Relaxed structures from a DFT study of vanadium on W's site in free-standing monolayer WS2 (2H) under 2% biaxial tension

They can include metastable forms and reference structures, such as a clean host or a free molecule. Learned potentials proposed many of the starting structures, and made any amorphous part.

A slab (S72VW35, charge +2, net moment 1 μB), relaxed in r2SCAN+rVV10:
108
Lattice="19.4003 0 0 -9.7001 16.8011 0 0 0 19" pbc="T T F"
S -0.002 1.852 7.998
S 3.23 1.864 7.961
S 6.467 1.866 7.963
S 9.702 1.866 7.963
S 12.937 1.865 7.962
S 16.181 1.858 7.968
S -1.615 4.686 7.954
S 1.617 4.677 7.961
S 4.849 4.667 7.962
S 8.085 4.666 7.963
S 11.32 4.665 7.963
S 14.553 4.664 7.962
S -3.233 7.469 7.962
S 0 7.474 7.961
S 3.233 7.471 7.96
S 6.467 7.467 7.963
S 9.702 7.466 7.963
S 12.934 7.465 7.962
S -4.848 10.265 7.963
S -1.616 10.268 7.962
S 1.615 10.268 7.963
S 4.847 10.265 7.96
S 8.082 10.268 7.962
S 11.317 10.267 7.962
S -6.461 13.065 7.963
S -3.229 13.065 7.962
S 0 13.066 7.963
S 3.226 13.063 7.962
S 6.458 13.062 7.961
S 9.701 13.071 7.961
S -8.098 15.876 7.987
S -4.845 15.863 7.963
S -1.614 15.866 7.964
S 1.615 15.866 7.964
S 4.834 15.855 7.955
S 8.094 15.876 7.998
W 6.472 0.001 9.501
W 9.698 0.002 9.503
W -1.606 2.833 9.499
W 1.617 2.81 9.498
W 4.845 2.799 9.5
W 8.085 2.796 9.501
W 11.321 2.799 9.502
W 14.557 2.795 9.501
W -3.232 5.602 9.501
W -0.001 5.61 9.5
W 3.235 5.605 9.499
W 6.469 5.601 9.5
W 9.699 5.601 9.501
W 12.937 5.597 9.501
W -1.616 8.401 9.502
W 1.62 8.404 9.501
W 4.846 8.402 9.5
W 8.085 8.398 9.5
W 11.32 8.402 9.501
W 14.547 8.4 9.501
W -6.464 11.196 9.5
W -3.229 11.201 9.502
W -0.004 11.202 9.503
W 3.233 11.196 9.501
W 6.463 11.197 9.5
W 9.698 11.205 9.499
W -8.08 14.001 9.498
W -4.846 13.998 9.501
W -1.615 13.997 9.503
W 1.616 14 9.503
W 4.841 13.996 9.501
W 8.075 13.996 9.498
V -9.675 16.786 9.497
W -6.465 16.797 9.498
W 3.232 16.799 9.502
W 6.443 16.775 9.499
S -0.002 1.852 10.998
S 3.229 1.864 11.036
S 6.466 1.867 11.038
S 9.702 1.867 11.042
S 12.938 1.865 11.041
S 16.183 1.858 11.031
S -1.614 4.685 11.045
S 1.617 4.675 11.037
S 4.848 4.667 11.037
S 8.084 4.666 11.039
S 11.32 4.666 11.04
S 14.554 4.663 11.04
S -3.233 7.468 11.04
S 0.001 7.473 11.041
S 3.234 7.469 11.041
S 6.467 7.467 11.037
S 9.701 7.467 11.038
S 12.934 7.465 11.041
S -4.849 10.266 11.039
S -1.617 10.267 11.042
S 1.616 10.267 11.04
S 4.848 10.265 11.041
S 8.082 10.268 11.037
S 11.316 10.268 11.038
S -6.463 13.066 11.036
S -3.23 13.065 11.042
S 0 13.066 11.043
S 3.228 13.063 11.042
S 6.46 13.063 11.038
S 9.701 13.072 11.036
S -8.099 15.877 11.009
S -4.847 15.864 11.037
S -1.615 15.867 11.04
S 1.615 15.867 11.042
S 4.836 15.856 11.046
S 8.095 15.876 10.998

A slab (S72VW35, charge +1), relaxed in r2SCAN+rVV10:
108
Lattice="19.4003 0 0 -9.7001 16.8011 0 0 0 19" pbc="T T F"
S 0.003 1.841 8.003
S 3.231 1.865 7.97
S 6.468 1.866 7.964
S 9.701 1.866 7.96
S 12.935 1.866 7.962
S 16.174 1.864 7.968
S -1.613 4.675 7.966
S 1.616 4.674 7.967
S 4.849 4.668 7.966
S 8.083 4.667 7.962
S 11.317 4.667 7.96
S 14.552 4.668 7.963
S -3.232 7.47 7.96
S 0.001 7.474 7.961
S 3.233 7.47 7.962
S 6.466 7.468 7.962
S 9.7 7.467 7.961
S 12.934 7.467 7.96
S -4.846 10.266 7.959
S -1.614 10.267 7.958
S 1.616 10.267 7.959
S 4.847 10.266 7.961
S 8.082 10.268 7.964
S 11.318 10.268 7.963
S -6.459 13.065 7.964
S -3.226 13.063 7.959
S 0.001 13.065 7.958
S 3.229 13.063 7.959
S 6.461 13.065 7.965
S 9.701 13.072 7.968
S -8.105 15.882 8.004
S -4.843 15.862 7.965
S -1.613 15.865 7.959
S 1.615 15.865 7.959
S 4.846 15.862 7.963
S 8.11 15.883 8.002
V 0.003 0 9.506
W -1.611 2.808 9.503
W 1.615 2.808 9.505
W 4.848 2.798 9.504
W 8.085 2.8 9.501
W 11.317 2.799 9.499
W 14.555 2.798 9.5
W -3.233 5.606 9.501
W 0.001 5.61 9.503
W 3.233 5.606 9.504
W 6.466 5.601 9.502
W 9.701 5.6 9.5
W 12.935 5.601 9.5
W -4.848 8.401 9.499
W -1.616 8.404 9.5
W 1.616 8.405 9.501
W 4.848 8.402 9.502
W 8.083 8.401 9.501
W 11.318 8.4 9.5
W -6.462 11.198 9.5
W -3.229 11.199 9.499
W 0.001 11.2 9.499
W 3.231 11.199 9.5
W 6.463 11.198 9.501
W 9.7 11.205 9.501
W -8.074 14 9.503
W -4.84 13.995 9.5
W -1.612 13.998 9.499
W 1.615 13.998 9.499
W 4.843 13.996 9.5
W 8.076 14.001 9.502
W -6.46 16.794 9.504
W -3.227 16.798 9.501
W 0.001 16.799 9.499
W 3.23 16.799 9.499
W 6.463 16.794 9.501
S 0.001 1.841 11.006
S 3.232 1.865 11.038
S 6.47 1.865 11.039
S 9.702 1.865 11.039
S 12.934 1.865 11.037
S 16.171 1.864 11.035
S -1.615 4.676 11.039
S 1.616 4.676 11.041
S 4.85 4.669 11.041
S 8.085 4.667 11.04
S 11.318 4.666 11.039
S 14.551 4.668 11.038
S -3.233 7.471 11.04
S 0 7.476 11.042
S 3.233 7.472 11.042
S 6.467 7.468 11.041
S 9.701 7.467 11.04
S 12.935 7.467 11.039
S -4.846 10.266 11.039
S -1.614 10.268 11.04
S 1.616 10.269 11.041
S 4.847 10.267 11.041
S 8.082 10.268 11.039
S 11.319 10.267 11.038
S -6.457 13.064 11.038
S -3.225 13.063 11.04
S 0.001 13.065 11.04
S 3.228 13.064 11.04
S 6.459 13.065 11.037
S 9.701 13.071 11.037
S -8.103 15.879 11.005
S -4.841 15.861 11.038
S -1.611 15.864 11.04
S 1.615 15.865 11.038
S 4.844 15.862 11.037
S 8.108 15.881 11.004

A slab (S72VW35, charge +1, net moment 2 μB), relaxed in r2SCAN+rVV10:
108
Lattice="19.4003 0 0 -9.7001 16.8011 0 0 0 19" pbc="T T F"
S -0.002 1.856 7.998
S 3.229 1.864 7.961
S 6.465 1.867 7.961
S 9.701 1.867 7.959
S 12.937 1.865 7.959
S 16.182 1.858 7.967
S -1.615 4.687 7.953
S 1.617 4.677 7.96
S 4.848 4.667 7.961
S 8.083 4.666 7.961
S 11.319 4.666 7.96
S 14.553 4.664 7.959
S -3.234 7.47 7.959
S 0 7.474 7.958
S 3.233 7.47 7.958
S 6.467 7.467 7.961
S 9.701 7.467 7.96
S 12.933 7.465 7.959
S -4.849 10.266 7.96
S -1.617 10.268 7.958
S 1.615 10.268 7.96
S 4.847 10.265 7.958
S 8.082 10.268 7.96
S 11.316 10.269 7.96
S -6.461 13.065 7.961
S -3.23 13.066 7.958
S -0.001 13.067 7.959
S 3.227 13.063 7.958
S 6.458 13.062 7.96
S 9.701 13.073 7.961
S -8.096 15.875 7.987
S -4.845 15.864 7.962
S -1.615 15.867 7.96
S 1.614 15.867 7.96
S 4.833 15.856 7.953
S 8.091 15.874 7.998
W 6.472 0.001 9.501
W 9.698 0.002 9.5
W -1.607 2.834 9.5
W 1.617 2.812 9.5
W 4.844 2.799 9.501
W 8.084 2.797 9.5
W 11.321 2.8 9.5
W 14.557 2.796 9.5
W -3.233 5.603 9.5
W -0.002 5.611 9.5
W 3.235 5.605 9.5
W 6.469 5.601 9.5
W 9.698 5.601 9.5
W 12.936 5.597 9.5
W -1.616 8.401 9.5
W 1.62 8.404 9.5
W 4.846 8.402 9.5
W 8.084 8.398 9.5
W 11.319 8.402 9.5
W 14.546 8.4 9.5
W -6.465 11.196 9.5
W -3.23 11.202 9.5
W -0.004 11.202 9.5
W 3.233 11.196 9.5
W 6.463 11.197 9.5
W 9.697 11.205 9.5
W -8.078 14.001 9.5
W -4.846 13.998 9.5
W -1.615 13.997 9.5
W 1.616 14 9.5
W 4.84 13.996 9.5
W 8.074 13.995 9.5
V -9.677 16.788 9.5
W -6.463 16.795 9.501
W 3.231 16.799 9.5
W 6.443 16.775 9.5
S -0.002 1.856 11.002
S 3.229 1.864 11.04
S 6.466 1.867 11.04
S 9.702 1.867 11.041
S 12.937 1.866 11.041
S 16.182 1.858 11.033
S -1.615 4.687 11.047
S 1.617 4.678 11.04
S 4.848 4.667 11.04
S 8.084 4.666 11.039
S 11.319 4.666 11.04
S 14.553 4.664 11.041
S -3.234 7.47 11.04
S 0 7.474 11.042
S 3.233 7.47 11.042
S 6.467 7.467 11.038
S 9.701 7.467 11.039
S 12.933 7.465 11.041
S -4.849 10.266 11.04
S -1.617 10.268 11.042
S 1.616 10.268 11.04
S 4.848 10.265 11.042
S 8.082 10.268 11.039
S 11.316 10.268 11.039
S -6.461 13.065 11.039
S -3.23 13.065 11.042
S -0.001 13.067 11.042
S 3.227 13.063 11.042
S 6.458 13.062 11.04
S 9.701 13.072 11.04
S -8.096 15.875 11.014
S -4.845 15.863 11.039
S -1.615 15.867 11.04
S 1.614 15.867 11.041
S 4.833 15.856 11.047
S 8.091 15.874 11.003

A slab (S72VW35, net moment 1 μB), relaxed in r2SCAN+rVV10:
108
Lattice="19.4003 0 0 -9.7001 16.8011 0 0 0 19" pbc="T T F"
S 0.001 1.85 7.997
S 3.228 1.863 7.965
S 6.466 1.866 7.96
S 9.7 1.867 7.958
S 12.935 1.866 7.959
S 16.175 1.863 7.964
S -1.615 4.678 7.962
S 1.616 4.677 7.962
S 4.849 4.666 7.961
S 8.083 4.667 7.959
S 11.317 4.667 7.959
S 14.552 4.667 7.96
S -3.233 7.47 7.958
S 0 7.474 7.958
S 3.233 7.47 7.959
S 6.467 7.467 7.959
S 9.7 7.467 7.959
S 12.934 7.467 7.959
S -4.847 10.265 7.958
S -1.615 10.267 7.957
S 1.616 10.267 7.957
S 4.847 10.265 7.958
S 8.083 10.268 7.96
S 11.317 10.268 7.96
S -6.457 13.063 7.961
S -3.227 13.063 7.957
S 0 13.065 7.957
S 3.227 13.063 7.956
S 6.458 13.063 7.96
S 9.701 13.074 7.964
S -8.099 15.876 7.998
S -4.842 15.861 7.961
S -1.614 15.866 7.957
S 1.614 15.866 7.957
S 4.841 15.861 7.96
S 8.099 15.877 7.996
V 0 -0.001 9.503
W 9.7 -0.002 9.499
W -1.611 2.813 9.502
W 1.613 2.811 9.502
W 4.846 2.797 9.501
W 8.084 2.799 9.5
W 11.317 2.799 9.499
W 14.556 2.797 9.5
W -3.234 5.606 9.501
W 0 5.611 9.502
W 3.234 5.606 9.501
W 6.466 5.6 9.501
W 9.7 5.6 9.5
W 12.934 5.6 9.5
W -4.849 8.401 9.5
W -1.616 8.404 9.5
W 1.616 8.404 9.5
W 4.849 8.401 9.5
W 8.083 8.401 9.5
W 11.317 8.4 9.5
W -6.462 11.197 9.5
W -3.23 11.199 9.499
W 0 11.2 9.499
W 3.231 11.199 9.499
W 6.463 11.197 9.5
W 9.7 11.206 9.501
W -8.071 13.998 9.502
W -4.84 13.995 9.5
W -1.613 13.998 9.499
W 1.615 13.998 9.499
W 4.841 13.995 9.499
W 8.072 13.999 9.501
W -6.458 16.792 9.502
W -3.228 16.799 9.5
W 3.228 16.799 9.499
W 6.459 16.79 9.5
S 0 1.85 11.007
S 3.229 1.863 11.039
S 6.467 1.865 11.041
S 9.701 1.866 11.041
S 12.935 1.866 11.04
S 16.174 1.863 11.037
S -1.616 4.678 11.041
S 1.616 4.678 11.042
S 4.849 4.667 11.041
S 8.084 4.666 11.041
S 11.317 4.666 11.041
S 14.551 4.666 11.041
S -3.233 7.471 11.042
S 0 7.475 11.044
S 3.233 7.471 11.043
S 6.467 7.467 11.041
S 9.7 7.467 11.041
S 12.934 7.467 11.041
S -4.846 10.265 11.042
S -1.615 10.268 11.042
S 1.616 10.268 11.042
S 4.847 10.266 11.042
S 8.083 10.268 11.04
S 11.317 10.268 11.04
S -6.456 13.062 11.041
S -3.226 13.063 11.042
S 0.001 13.066 11.041
S 3.227 13.063 11.042
S 6.457 13.063 11.04
S 9.7 13.073 11.039
S -8.098 15.876 11.006
S -4.841 15.861 11.04
S -1.613 15.865 11.041
S 1.614 15.865 11.041
S 4.84 15.861 11.04
S 8.098 15.876 11.007

A slab (S72VW35, charge +1), relaxed in HSE06:
108
Lattice="19.3326 0 0 -9.6663 16.7425 0 0 0 19" pbc="T T F"
S -0.001 1.83 8.008
S 3.219 1.859 7.968
S 6.446 1.859 7.965
S 9.667 1.86 7.964
S 12.888 1.859 7.968
S 16.113 1.858 7.972
S -1.61 4.662 7.968
S 1.609 4.662 7.967
S 4.833 4.652 7.964
S 8.056 4.651 7.963
S 11.278 4.65 7.965
S 14.5 4.652 7.968
S -3.221 7.446 7.964
S 3.222 7.446 7.962
S 6.444 7.441 7.963
S 9.667 7.441 7.963
S 12.889 7.441 7.964
S 0 7.451 7.963
S -4.828 10.229 7.963
S -1.609 10.233 7.963
S 1.61 10.233 7.963
S 4.829 10.23 7.963
S 8.054 10.231 7.965
S 11.279 10.231 7.965
S -6.434 13.018 7.966
S -3.213 13.017 7.962
S 0.001 13.02 7.963
S 3.214 13.018 7.964
S 6.434 13.018 7.968
S 9.666 13.025 7.969
S -8.082 15.827 8.007
S -4.824 15.806 7.966
S -1.606 15.809 7.963
S 1.608 15.81 7.965
S 4.824 15.806 7.97
S 8.081 15.828 8.009
V 0.001 0 9.499
W -1.607 2.8 9.5
W 1.608 2.799 9.498
W 4.829 2.788 9.497
W 8.056 2.79 9.499
W 11.277 2.79 9.501
W 14.504 2.788 9.501
W -3.223 5.587 9.501
W 0.001 5.592 9.499
W 3.223 5.588 9.498
W 6.444 5.581 9.498
W 9.667 5.581 9.499
W 12.889 5.582 9.501
W -4.831 8.372 9.5
W -1.61 8.376 9.5
W 1.611 8.376 9.499
W 4.832 8.372 9.499
W 8.055 8.371 9.499
W 11.278 8.371 9.499
W -6.439 11.158 9.499
W -3.218 11.16 9.5
W 0 11.162 9.5
W 3.218 11.16 9.5
W 6.439 11.157 9.499
W 9.667 11.166 9.499
W -4.823 13.946 9.498
W -1.607 13.949 9.5
W 1.608 13.949 9.501
W 4.824 13.946 9.501
W -8.046 13.95 9.498
W 8.046 13.951 9.499
W -6.438 16.736 9.497
W -3.216 16.74 9.498
W 0 16.741 9.5
W 3.216 16.74 9.502
W 6.438 16.735 9.501
S 0.001 1.83 10.99
S 3.22 1.858 11.027
S 6.445 1.859 11.032
S 9.666 1.86 11.036
S 12.887 1.859 11.035
S 16.115 1.858 11.03
S -1.609 4.662 11.032
S 1.611 4.661 11.03
S 4.833 4.652 11.031
S 8.055 4.651 11.034
S 11.277 4.651 11.036
S 14.5 4.653 11.035
S -3.221 7.446 11.037
S 3.222 7.445 11.035
S 6.444 7.441 11.034
S 9.666 7.441 11.035
S 12.889 7.442 11.036
S 0.001 7.45 11.036
S -4.829 10.23 11.036
S -1.609 10.233 11.037
S 1.61 10.232 11.037
S 4.829 10.229 11.036
S 8.054 10.231 11.032
S 11.279 10.231 11.032
S -6.434 13.018 11.03
S -3.214 13.018 11.036
S 0 13.02 11.038
S 3.214 13.017 11.037
S 6.435 13.017 11.032
S 9.667 13.025 11.028
S -8.081 15.827 10.989
S -4.825 15.806 11.03
S -1.608 15.81 11.036
S 1.607 15.81 11.037
S 4.825 15.805 11.033
S 8.082 15.827 10.99

A slab (S72VW35, net moment 1 μB), relaxed in HSE06:
108
Lattice="19.3326 0 0 -9.6663 16.7425 0 0 0 19" pbc="T T F"
S 0 1.854 8.002
S 3.214 1.855 7.966
S 6.444 1.86 7.964
S 9.667 1.861 7.963
S 12.89 1.86 7.964
S 16.12 1.854 7.967
S 4.832 4.65 7.964
S 14.5 4.65 7.964
S -1.611 4.667 7.964
S 1.611 4.666 7.964
S 8.055 4.65 7.963
S 11.278 4.651 7.963
S -3.223 7.446 7.962
S 3.223 7.445 7.962
S 6.445 7.441 7.963
S 9.666 7.441 7.963
S 12.888 7.441 7.963
S 0 7.451 7.961
S -4.83 10.229 7.962
S -1.61 10.232 7.962
S 1.61 10.232 7.962
S 4.83 10.229 7.962
S 8.055 10.233 7.964
S 11.277 10.233 7.964
S -6.431 13.014 7.965
S -3.214 13.017 7.961
S 0 13.02 7.962
S 3.214 13.017 7.961
S 6.431 13.014 7.964
S 9.667 13.032 7.967
S -8.061 15.815 8.003
S -4.82 15.805 7.964
S -1.607 15.811 7.962
S 1.607 15.811 7.962
S 4.819 15.804 7.964
S 8.061 15.816 8.003
V 0.002 -0.001 9.499
W 6.452 -0.001 9.5
W 9.666 -0.001 9.5
W 12.881 -0.001 9.5
W -1.605 2.809 9.5
W 1.606 2.807 9.5
W 4.828 2.787 9.5
W 8.055 2.79 9.5
W 11.278 2.79 9.5
W 14.506 2.787 9.5
W -3.225 5.588 9.5
W 0 5.595 9.5
W 3.225 5.588 9.5
W 6.444 5.58 9.5
W 9.666 5.581 9.5
W 12.889 5.58 9.5
W -4.833 8.372 9.5
W -1.611 8.375 9.5
W 1.611 8.375 9.5
W 4.833 8.371 9.5
W 8.055 8.372 9.5
W 11.277 8.371 9.5
W -6.44 11.156 9.5
W -3.219 11.16 9.5
W 0 11.162 9.5
W 3.219 11.16 9.5
W 6.439 11.156 9.5
W 9.666 11.168 9.5
W -8.038 13.947 9.5
W -4.821 13.945 9.5
W -1.607 13.95 9.5
W 1.608 13.95 9.5
W 4.821 13.945 9.5
W 8.038 13.948 9.5
W -6.432 16.73 9.5
W 6.431 16.728 9.5
S 0 1.854 10.997
S 3.214 1.856 11.033
S 6.443 1.86 11.036
S 9.667 1.861 11.037
S 12.89 1.86 11.036
S 16.12 1.855 11.032
S 4.832 4.65 11.036
S 14.5 4.65 11.036
S -1.611 4.667 11.035
S 1.611 4.666 11.035
S 8.055 4.65 11.037
S 11.278 4.65 11.037
S -3.223 7.445 11.038
S 3.223 7.445 11.038
S 6.445 7.441 11.037
S 9.666 7.441 11.037
S 12.888 7.441 11.037
S 0 7.451 11.039
S -4.83 10.229 11.038
S -1.61 10.232 11.038
S 1.61 10.232 11.038
S 4.83 10.229 11.038
S 8.055 10.232 11.036
S 11.277 10.232 11.036
S -6.431 13.014 11.036
S -3.214 13.017 11.039
S 0 13.02 11.038
S 3.214 13.017 11.039
S 6.431 13.014 11.036
S 9.666 13.032 11.034
S -8.061 15.816 10.997
S -4.82 15.805 11.036
S -1.607 15.811 11.038
S 1.607 15.811 11.038
S 4.819 15.804 11.036
S 8.062 15.816 10.997

A slab (S72VW35, charge -1), relaxed in r2SCAN+rVV10:
108
Lattice="19.4003 0 0 -9.7001 16.8011 0 0 0 19" pbc="T T F"
S 0.001 1.83 7.985
S 3.228 1.863 7.961
S 6.464 1.864 7.961
S 9.7 1.865 7.959
S 12.937 1.864 7.959
S 16.173 1.863 7.959
S -1.613 4.664 7.958
S 1.613 4.664 7.959
S 4.847 4.665 7.961
S 8.082 4.666 7.96
S 11.318 4.666 7.96
S 14.554 4.666 7.959
S -3.232 7.467 7.959
S 0 7.467 7.959
S 3.232 7.466 7.96
S 6.465 7.467 7.96
S 9.7 7.468 7.96
S 12.935 7.468 7.96
S -4.85 10.268 7.959
S -1.616 10.267 7.959
S 1.616 10.267 7.959
S 4.849 10.268 7.959
S 8.083 10.27 7.96
S 11.317 10.271 7.96
S -6.467 13.071 7.959
S -3.233 13.067 7.959
S 0 13.066 7.958
S 3.233 13.067 7.958
S 6.468 13.072 7.957
S 9.701 13.074 7.959
S -8.115 15.885 7.986
S -4.854 15.866 7.959
S -1.618 15.866 7.959
S 1.617 15.866 7.958
S 4.854 15.865 7.957
S 8.115 15.885 7.985
V 0 0 9.5
W -1.612 2.798 9.5
W 1.614 2.798 9.501
W 4.846 2.797 9.501
W 8.082 2.798 9.501
W 11.318 2.798 9.5
W 14.555 2.798 9.499
W -3.23 5.6 9.5
W 0 5.601 9.501
W 3.229 5.6 9.501
W 6.464 5.599 9.501
W 9.7 5.6 9.501
W 12.936 5.6 9.5
W -4.848 8.401 9.5
W -1.616 8.401 9.501
W 1.616 8.401 9.501
W 4.848 8.401 9.501
W 8.083 8.402 9.501
W 11.317 8.402 9.5
W -6.465 11.204 9.501
W -3.232 11.2 9.5
W 0 11.2 9.5
W 3.233 11.2 9.5
W 6.464 11.204 9.5
W 9.7 11.205 9.5
W -8.083 14.004 9.5
W -4.85 14 9.501
W -1.616 13.999 9.5
W 1.616 13.999 9.499
W 4.85 14.001 9.499
W 8.084 14.004 9.5
W -6.47 16.798 9.501
W -3.235 16.797 9.501
W 0 16.799 9.5
W 3.236 16.797 9.499
W 6.47 16.798 9.499
S 0 1.83 11.015
S 3.228 1.863 11.042
S 6.464 1.864 11.041
S 9.701 1.865 11.041
S 12.937 1.864 11.04
S 16.173 1.863 11.04
S -1.613 4.664 11.043
S 1.613 4.664 11.043
S 4.847 4.665 11.042
S 8.082 4.666 11.041
S 11.318 4.666 11.04
S 14.554 4.665 11.04
S -3.232 7.467 11.042
S 0 7.467 11.042
S 3.232 7.467 11.042
S 6.465 7.468 11.041
S 9.7 7.468 11.041
S 12.935 7.467 11.041
S -4.849 10.268 11.042
S -1.616 10.267 11.042
S 1.617 10.267 11.042
S 4.849 10.269 11.042
S 8.083 10.271 11.041
S 11.317 10.271 11.041
S -6.467 13.071 11.043
S -3.233 13.067 11.042
S 0.001 13.067 11.041
S 3.233 13.067 11.041
S 6.467 13.072 11.042
S 9.7 13.074 11.041
S -8.115 15.885 11.016
S -4.854 15.866 11.043
S -1.617 15.866 11.042
S 1.618 15.866 11.041
S 4.854 15.865 11.042
S 8.115 15.885 11.014

A slab (S72VW35, charge -1), relaxed in HSE06:
108
Lattice="19.3326 0 0 -9.6663 16.7425 0 0 0 19" pbc="T T F"
S 0.002 1.816 7.993
S 3.217 1.857 7.967
S 6.441 1.858 7.967
S 9.665 1.859 7.964
S 12.891 1.859 7.962
S 16.118 1.857 7.962
S -1.606 4.646 7.963
S 1.608 4.645 7.965
S 4.83 4.649 7.968
S 8.053 4.65 7.966
S 14.503 4.65 7.963
S 11.278 4.651 7.964
S -3.221 7.441 7.964
S 0 7.44 7.964
S 3.221 7.439 7.965
S 6.443 7.441 7.966
S 9.666 7.442 7.965
S 12.889 7.442 7.964
S -4.833 10.233 7.964
S -1.611 10.231 7.963
S 1.611 10.231 7.963
S 4.833 10.232 7.963
S 8.055 10.234 7.965
S 11.278 10.235 7.965
S -6.447 13.028 7.965
S -3.224 13.022 7.965
S -0.001 13.021 7.962
S 3.222 13.022 7.961
S 6.448 13.027 7.961
S 9.668 13.029 7.964
S -8.092 15.835 7.995
S -4.84 15.812 7.966
S -1.614 15.812 7.964
S 1.612 15.812 7.961
S 4.84 15.811 7.959
S 8.095 15.834 7.991
V 0 0 9.501
W 3.216 -0.001 9.504
W 16.117 -0.001 9.497
W -1.606 2.785 9.5
W 1.608 2.785 9.503
W 4.83 2.788 9.504
W 8.054 2.789 9.502
W 11.279 2.789 9.499
W 14.504 2.788 9.498
W -3.218 5.58 9.499
W 0 5.58 9.501
W 3.218 5.579 9.503
W 6.442 5.58 9.503
W 9.666 5.581 9.501
W 12.89 5.581 9.499
W -4.832 8.372 9.5
W -1.61 8.371 9.5
W 1.61 8.371 9.501
W 4.831 8.372 9.501
W 8.054 8.373 9.501
W 11.278 8.373 9.501
W -6.443 11.165 9.502
W -3.222 11.162 9.501
W 0 11.161 9.499
W 3.221 11.162 9.498
W 6.443 11.166 9.499
W 9.666 11.166 9.501
W -8.058 13.958 9.502
W -4.834 13.953 9.503
W -1.611 13.951 9.5
W 1.611 13.951 9.497
W 4.834 13.953 9.497
W 8.058 13.957 9.499
W -3.225 16.74 9.503
W 0 16.741 9.499
W 3.225 16.739 9.497
S 0 1.816 11.009
S 3.216 1.857 11.041
S 6.443 1.858 11.039
S 9.668 1.858 11.036
S 12.892 1.857 11.033
S 16.116 1.856 11.034
S -1.608 4.645 11.037
S 1.607 4.646 11.04
S 4.83 4.65 11.039
S 11.279 4.649 11.036
S 14.503 4.649 11.035
S 8.055 4.65 11.038
S -3.221 7.44 11.036
S 0 7.441 11.037
S 3.22 7.441 11.038
S 6.443 7.442 11.038
S 9.666 7.442 11.037
S 12.89 7.441 11.036
S -4.833 10.232 11.037
S -1.61 10.232 11.037
S 1.611 10.232 11.036
S 4.833 10.234 11.036
S 8.054 10.236 11.036
S 11.277 10.235 11.037
S -6.447 13.027 11.04
S -3.222 13.022 11.038
S 0.001 13.022 11.035
S 3.223 13.023 11.034
S 6.446 13.028 11.035
S 9.665 13.029 11.037
S -8.095 15.834 11.01
S -4.839 15.811 11.041
S -1.611 15.811 11.037
S 1.613 15.811 11.034
S 4.839 15.811 11.034
S 8.093 15.834 11.006

A slab (S72VW35, charge -2, net moment 1 μB), relaxed in r2SCAN+rVV10:
108
Lattice="19.4003 0 0 -9.7001 16.8011 0 0 0 19" pbc="T T F"
S 0.001 1.836 7.988
S 3.228 1.863 7.961
S 6.465 1.863 7.963
S 9.7 1.866 7.962
S 12.936 1.864 7.962
S 16.173 1.863 7.961
S -1.614 4.665 7.96
S 1.614 4.665 7.96
S 4.847 4.666 7.963
S 8.082 4.666 7.963
S 11.319 4.666 7.962
S 14.554 4.666 7.962
S -3.231 7.467 7.961
S 0 7.468 7.961
S 3.231 7.467 7.962
S 6.466 7.467 7.962
S 9.7 7.469 7.962
S 12.934 7.467 7.962
S -4.849 10.269 7.961
S -1.617 10.267 7.961
S 1.617 10.267 7.961
S 4.849 10.269 7.961
S 8.082 10.27 7.963
S 11.318 10.27 7.963
S -6.467 13.071 7.96
S -3.232 13.066 7.961
S 0 13.067 7.961
S 3.232 13.066 7.961
S 6.467 13.071 7.96
S 9.701 13.073 7.961
S -8.11 15.882 7.988
S -4.853 15.865 7.96
S -1.618 15.865 7.961
S 1.618 15.865 7.961
S 4.853 15.865 7.96
S 8.11 15.882 7.987
V 0 -0.001 9.5
W 3.234 -0.001 9.5
W -1.616 2.801 9.5
W 1.617 2.801 9.5
W 4.845 2.797 9.5
W 8.083 2.798 9.5
W 11.318 2.798 9.5
W 14.556 2.797 9.5
W -3.229 5.601 9.5
W 0 5.601 9.5
W 3.228 5.601 9.501
W 6.464 5.6 9.5
W 9.7 5.6 9.5
W 12.936 5.6 9.5
W -4.848 8.401 9.5
W -1.616 8.401 9.5
W 1.615 8.401 9.5
W 4.848 8.401 9.5
W 8.082 8.402 9.5
W 11.318 8.402 9.5
W -6.464 11.204 9.5
W -3.232 11.2 9.5
W 0 11.2 9.5
W 3.232 11.201 9.5
W 6.463 11.204 9.5
W 9.7 11.206 9.5
W -8.083 14 9.5
W -4.849 14 9.5
W -1.616 13.999 9.5
W 1.616 13.999 9.5
W 4.849 14 9.5
W 8.083 13.999 9.5
W -3.235 16.796 9.5
W 0 16.799 9.5
W 3.235 16.796 9.5
W 6.466 16.799 9.5
S 0 1.835 11.012
S 3.228 1.863 11.039
S 6.465 1.864 11.038
S 9.701 1.866 11.038
S 12.936 1.863 11.037
S 16.173 1.863 11.038
S -1.614 4.665 11.04
S 1.613 4.665 11.04
S 4.846 4.666 11.038
S 8.082 4.666 11.038
S 11.319 4.665 11.038
S 14.554 4.666 11.038
S -3.231 7.467 11.039
S 0 7.468 11.039
S 3.231 7.467 11.039
S 6.466 7.467 11.038
S 9.7 7.469 11.038
S 12.934 7.467 11.038
S -4.849 10.269 11.039
S -1.617 10.267 11.039
S 1.617 10.267 11.039
S 4.849 10.269 11.039
S 8.082 10.27 11.038
S 11.318 10.27 11.038
S -6.467 13.071 11.04
S -3.232 13.066 11.039
S 0 13.067 11.039
S 3.232 13.066 11.039
S 6.467 13.071 11.04
S 9.7 13.073 11.039
S -8.111 15.883 11.012
S -4.853 15.866 11.04
S -1.617 15.865 11.039
S 1.618 15.865 11.039
S 4.853 15.865 11.04
S 8.111 15.882 11.012
